Relaxed structures: Im-3m Ta(110) on P-4m2 Ga2AsP(100) [zincblende (110)]

6 cells of Ta(110) on 2 of Ga2AsP(100), with [1-1-1] along [001]; the film is strained by −2.5% and −3.0% in the plane and +3.1% along its normal. The learned potential PET-MAD placed the film on the substrate, for up to three pairs of terminations. DFT then relaxed up to 6 Å on each side of the interface, with the rest of the substrate held and the rest of the film rigid, and the same atoms of each slab alone.

The strained slab of Im-3m Ta(110) alone (Ta30), relaxed in r2SCAN+rVV10:
30
Lattice="0 5.5611 0 -7.8245 0 0 0 0 23.04" pbc="T T F"
Ta -0.152 0.379 6.842
Ta -2.76 1.306 6.842
Ta -5.368 2.233 6.842
Ta -0.152 3.16 6.842
Ta -2.76 4.087 6.842
Ta -5.368 5.014 6.842
Ta -4.064 0.379 9.162
Ta -6.672 1.306 9.162
Ta -1.456 2.233 9.162
Ta -4.064 3.16 9.162
Ta -6.672 4.087 9.162
Ta -1.456 5.014 9.162
Ta -0.152 0.379 11.523
Ta -2.76 1.306 11.523
Ta -5.368 2.233 11.523
Ta -0.152 3.16 11.523
Ta -2.76 4.087 11.523
Ta -5.368 5.013 11.523
Ta -4.064 0.38 13.944
Ta -6.672 1.307 13.944
Ta -1.456 2.234 13.944
Ta -4.064 3.161 13.944
Ta -6.672 4.088 13.944
Ta -1.456 5.015 13.944
Ta -0.151 0.378 16.229
Ta -2.759 1.304 16.229
Ta -5.367 2.231 16.229
Ta -0.151 3.158 16.229
Ta -2.759 4.085 16.229
Ta -5.367 5.012 16.229

The interface (As12Ga24P12Ta30), relaxed in r2SCAN+rVV10:
78
Lattice="0 5.5611 0 -7.8245 0 0 0 0 48" pbc="T T F"
P -5.868 2.947 7.271
P -1.956 2.947 7.271
Ga -3.914 1.808 7.812
Ga -0.001 1.808 7.812
Ga -5.863 4.116 9.339
Ga -1.951 4.116 9.339
As -7.82 5.553 9.382
As -3.908 5.553 9.382
P -5.867 2.796 11.339
P -1.955 2.796 11.339
Ga -7.823 1.444 11.353
Ga -3.91 1.444 11.353
As -3.912 0 13.3
As 0 0 13.3
Ga -5.868 4.122 13.3
Ga -1.956 4.122 13.3
Ga -3.912 1.439 15.256
Ga 0 1.439 15.256
P -5.868 2.781 15.256
P -1.956 2.781 15.256
As -3.912 0 17.213
As 0 0 17.213
Ga -5.868 4.122 17.213
Ga -1.956 4.122 17.213
Ga -3.912 1.439 19.169
Ga 0 1.439 19.169
P -5.868 2.781 19.169
P -1.956 2.781 19.169
As -3.912 0 21.125
As 0 0 21.125
Ga -5.868 4.122 21.125
Ga -1.956 4.122 21.125
Ga -3.912 1.439 23.081
Ga 0 1.439 23.081
P -5.868 2.781 23.081
P -1.956 2.781 23.081
Ga -1.957 4.128 25.012
Ga -5.864 4.172 24.987
As -3.897 5.552 25.012
As -0.011 0.018 25.104
P -5.831 2.793 26.869
P -2.001 2.79 26.948
Ga -3.932 1.4 26.969
Ga -7.817 1.529 27.039
Ga -5.696 3.618 29.025
Ga -2.292 3.782 29.04
As -4.228 0.084 29.08
As -7.645 1.137 29.432
Ta -6.268 5.051 31.221
Ta -1.136 0.194 31.337
Ta -3.656 1.375 31.284
Ta -6.22 2.284 31.272
Ta -1.068 2.988 31.284
Ta -3.646 4.099 31.28
Ta -4.979 0.342 33.659
Ta -7.568 1.265 33.677
Ta -2.355 2.206 33.687
Ta -4.956 3.129 33.677
Ta -7.578 4.049 33.67
Ta -2.379 4.984 33.692
Ta -1.062 0.352 36.051
Ta -3.67 1.278 36.051
Ta -6.278 2.205 36.051
Ta -1.062 3.132 36.051
Ta -3.67 4.059 36.051
Ta -6.278 4.986 36.051
Ta -4.974 0.353 38.473
Ta -7.582 1.28 38.473
Ta -2.365 2.207 38.473
Ta -4.974 3.134 38.473
Ta -7.582 4.06 38.473
Ta -2.365 4.987 38.473
Ta -1.061 0.35 40.757
Ta -3.669 1.277 40.757
Ta -6.277 2.204 40.757
Ta -1.061 3.131 40.757
Ta -3.669 4.058 40.757
Ta -6.277 4.984 40.757
